Relaxed surfaces of BaYGaTaN3 (Cmcm)

Miller indices refer to the conventional cell with roughly a = 4.0 Å, b = 29.7 Å, c = 4.2 Å. A slab's termination, or an adsorbate's site, needn't be the most stable one. Unless it was free, the lattice is the bulk crystal's, which may come from another functional.

A (010) slab (2 Ba, 2 Ga, 6 N, 2 Ta and 2 Y atoms), relaxed in r2SCAN:
14
Lattice="3.9704 0 0 0 4.151 0 0 0 27.9054" pbc="T T F"
Ba 0 1.038 7.903
N 1.985 3.113 8.029
Ta 1.985 3.113 9.897
N 1.985 1.038 10.301
N 0 3.113 10.459
Y 0 1.038 11.572
Ga 1.985 3.113 13.393
Ga 1.985 1.038 14.513
Y 0 3.113 16.333
N 0 1.038 17.447
N 1.985 3.113 17.604
Ta 1.985 1.038 18.008
N 1.985 1.038 19.877
Ba 0 3.113 20.003

A (010) slab with Ba2N6Ta2Y2 beyond the crystal's formula (4 Ba, 2 Ga, 12 N, 4 Ta and 4 Y atoms), relaxed in r2SCAN:
26
Lattice="3.9704 0 0 0 4.151 0 0 0 40.7885" pbc="T T F"
Y 0 3.113 8.061
N 0 1.038 9.003
N 1.985 3.113 9.164
Ta 1.985 1.038 9.631
N 1.985 1.038 11.491
Ba 0 3.113 11.767
Ba 1.985 1.038 14.525
N 0 3.113 14.517
Ta 0 3.113 16.426
N 0 1.038 16.8
N 1.985 3.113 16.93
Y 1.985 1.038 18.116
Ga 0 3.113 19.822
Ga 0 1.038 20.967
Y 1.985 3.113 22.673
N 1.985 1.038 23.859
N 0 3.113 23.988
Ta 0 1.038 24.363
N 0 1.038 26.272
Ba 1.985 3.113 26.263
Ba 0 1.038 29.022
N 1.985 3.113 29.297
Ta 1.985 3.113 31.158
N 1.985 1.038 31.625
N 0 3.113 31.785
Y 0 1.038 32.727
